Relaxed point defects in In2BeO4 (Pnma)

Each is one defect in a periodic cell, named by the atoms that it adds and removes. Nearby atoms may have rearranged, and its site needn't be the most stable one. Unless it was free, the lattice is the bulk crystal's, which may come from another functional.

One O vacancy (Be16In32O63), relaxed in r2SCAN:
111
Lattice="0 -6.2328 -9.6248 0 0 -19.2496 10.5947 12.4655 9.6248" pbc="T T T"
Be 0.989 -4.675 -26.786
O 0.971 -4.675 -25.201
O 1.718 -3.352 -22.738
Be 1.015 -4.675 -21.979
In 2.37 -1.558 -21.706
O 0.546 -1.565 -20.611
O 6.322 1.558 -20.514
O 0.994 -4.675 -20.391
O 3.601 -0.216 -20.317
In 0.023 0.004 -19.257
In 3.024 1.558 -19.166
O 7.007 2.856 -18.188
O 1.711 -3.358 -17.93
O 1.71 0.226 -17.907
Be 0.995 -4.675 -17.165
In 2.351 -1.577 -16.88
In 5.159 0.134 -16.934
In 5.159 2.983 -16.934
O 0.537 -1.568 -15.786
O 8.86 5.991 -15.754
O 6.334 1.558 -15.683
O 0.989 -4.675 -15.575
O 5.824 4.585 -15.55
O 3.52 -0.247 -15.509
O 3.52 3.363 -15.509
Be 4.293 4.646 -14.785
In 2.915 1.558 -14.483
In 0 -3.116 -14.411
In 7.631 4.656 -14.418
Be 6.313 1.558 -14.104
O 4.748 1.558 -13.396
O 7.013 6.464 -13.366
O 7.025 2.878 -13.335
O 4.312 4.671 -13.187
O 1.739 -3.352 -13.114
O 1.718 0.236 -13.114
O 10.056 7.791 -13.084
Be 1.05 -4.675 -12.33
In 2.37 -1.558 -12.082
In 5.296 0.003 -12.032
In 5.296 3.113 -12.032
In 5.3 6.225 -12.037
In 8.244 7.791 -12.036
O 0.546 -1.551 -10.987
O 6.288 1.558 -10.877
O 8.86 6.005 -10.941
O 8.86 9.577 -10.941
O 1.057 -4.675 -10.742
O 3.571 -0.244 -10.716
O 3.571 3.36 -10.716
O 5.849 4.672 -10.671
Be 4.288 4.676 -9.956
In 2.931 1.558 -9.666
In 0.023 -3.12 -9.632
In 7.667 4.652 -9.574
In 10.585 6.235 -9.622
In 10.585 9.347 -9.622
Be 6.703 7.791 -9.404
Be 6.297 1.558 -9.288
O 4.748 1.558 -8.567
O 7.007 6.493 -8.563
O 7.02 2.877 -8.533
O 9.593 10.907 -8.476
O 4.284 4.682 -8.373
O 1.71 -3.342 -8.282
O 1.711 0.242 -8.305
O 10.023 7.791 -8.258
In 2.351 -1.539 -7.255
In 5.308 3.144 -7.218
In 8.228 7.791 -7.099
Be 9.583 10.905 -6.886
O 0.537 -1.548 -6.161
O 6.287 1.558 -6.077
O 8.877 5.995 -6.117
O 8.877 9.587 -6.117
O 3.585 -0.235 -5.903
O 3.585 3.352 -5.903
O 5.824 4.764 -5.925
Be 4.293 4.703 -5.161
In 2.939 1.558 -4.87
In 0 0 -4.787
In 7.631 4.694 -4.793
In 10.588 12.458 -4.811
Be 6.298 1.558 -4.494
O 4.753 1.558 -3.754
O 7.013 2.885 -3.741
O 7.025 6.472 -3.71
O 9.581 10.909 -3.663
O 4.312 4.678 -3.562
O 1.739 0.236 -3.489
O 10.064 7.791 -3.423
In 5.3 3.124 -2.412
In 8.231 7.791 -2.345
Be 9.577 10.91 -2.078
O 8.878 5.997 -1.309
O 8.878 9.585 -1.309
O 3.601 3.332 -1.068
O 5.849 4.677 -1.047
Be 4.288 4.673 -0.331
In 7.667 4.697 0.051
O 7.02 6.472 1.091
O 9.593 10.907 1.149
O 4.284 4.667 1.252
O 10.042 7.791 1.353
In 5.308 6.205 2.407
In 8.229 7.791 2.458
Be 9.583 10.91 2.739
O 8.86 9.591 3.495
In 10.588 9.357 4.814
O 9.581 10.905 5.961
Be 9.577 10.904 7.547
